Relaxed crystal structures

Lu6Co2Ga (Immm), relaxed in r2SCAN:
{"group": "Immm", "cell": {"a": 9.002, "b": 9.248, "c": 9.54}, "sites": [["Lu", "8l", 0, 0.3018, 0.2402], ["Lu", "8m", 0.1908, 0, 0.1733], ["Lu", "8n", 0.2795, 0.3186, 0], ["Co", "4g", 0, 0.1579, 0], ["Co", "4i", 0, 0, 0.3848], ["Ga", "2b", 0, 0.5, 0.5], ["Ga", "2d", 0.5, 0, 0.5]]}

Mn3CoGa (P213), relaxed in r2SCAN:
{"group": "P2_13", "cell": {"a": 6.437}, "sites": [["Mn", "12b", 0.1231, 0.2013, 0.4553], ["Co", "4a", 0.6866, 0.6866, 0.6866], ["Ga", "4a", 0.0665, 0.0665, 0.0665]]}

Mn4CoGa (Imm2), relaxed in r2SCAN:
{"group": "Imm2", "cell": {"a": 3.157, "b": 4.131, "c": 24.82}, "sites": [["Mn", "2a", 0, 0, 0], ["Mn", "2a", 0, 0, 0.1612], ["Mn", "2a", 0, 0, 0.332], ["Mn", "2a", 0, 0, 0.5017], ["Mn", "2b", 0, 0.5, 0.0811], ["Mn", "2b", 0, 0.5, 0.2524], ["Mn", "2b", 0, 0.5, 0.7497], ["Mn", "2b", 0, 0.5, 0.9138], ["Co", "2a", 0, 0, 0.8317], ["Co", "2b", 0, 0.5, 0.5818], ["Ga", "2a", 0, 0, 0.6654], ["Ga", "2b", 0, 0.5, 0.4107]]}

Mn4CoGa (Pmn21), relaxed in r2SCAN:
{"group": "Pmn2_1", "cell": {"a": 3.073, "b": 5.871, "c": 9.02}, "sites": [["Ga", "2a", 0, 0.1121, 0], ["Co", "2a", 0, 0.1273, 0.3458], ["Mn", "2a", 0, 0.1165, 0.6849], ["Mn", "2a", 0, 0.6339, 0.0128], ["Mn", "2a", 0, 0.6164, 0.343], ["Mn", "2a", 0, 0.6361, 0.6809]]}

Mn8CoGa (Pmn21), relaxed in r2SCAN:
{"group": "Pmn2_1", "cell": {"a": 3.024, "b": 5.929, "c": 15.706}, "sites": [["Ga", "2a", 0, 0.1075, 0], ["Mn", "2a", 0, 0.1253, 0.2146], ["Co", "2a", 0, 0.1322, 0.4086], ["Mn", "2a", 0, 0.1216, 0.6079], ["Mn", "2a", 0, 0.1137, 0.8177], ["Mn", "2a", 0, 0.6358, 0.0048], ["Mn", "2a", 0, 0.6282, 0.2128], ["Mn", "2a", 0, 0.6199, 0.4098], ["Mn", "2a", 0, 0.6253, 0.6062], ["Mn", "2a", 0, 0.6302, 0.8152]]}

Mn7CoGa2 (Pmn21), relaxed in r2SCAN:
{"group": "Pmn2_1", "cell": {"a": 3.074, "b": 6.246, "c": 14.556}, "sites": [["Ga", "2a", 0, 0.1092, 0], ["Mn", "2a", 0, 0.1441, 0.2128], ["Co", "2a", 0, 0.1245, 0.413], ["Mn", "2a", 0, 0.1157, 0.6138], ["Mn", "2a", 0, 0.0989, 0.8129], ["Mn", "2a", 0, 0.6473, 0.0109], ["Mn", "2a", 0, 0.6281, 0.2155], ["Mn", "2a", 0, 0.6264, 0.4112], ["Mn", "2a", 0, 0.6185, 0.604], ["Ga", "2a", 0, 0.639, 0.8255]]}

Mn8CoGa (Pc), relaxed in r2SCAN:
{"group": "Pn", "cell": {"a": 6.822, "b": 6.03, "c": 6.816, "beta": 89.98}, "sites": [["Ga", "2a", 0, 0.1137, 0], ["Co", "2a", 0.4011, 0.124, 0.2057], ["Mn", "2a", 0.8052, 0.1238, 0.4119], ["Mn", "2a", 0.1969, 0.1244, 0.6115], ["Mn", "2a", 0.6082, 0.123, 0.8109], ["Mn", "2a", -0.0031, 0.6341, 0.0048], ["Mn", "2a", 0.406, 0.6217, 0.209], ["Mn", "2a", 0.8084, 0.6256, 0.414], ["Mn", "2a", 0.1991, 0.6284, 0.6107], ["Mn", "2a", 0.6043, 0.6282, 0.8017]]}
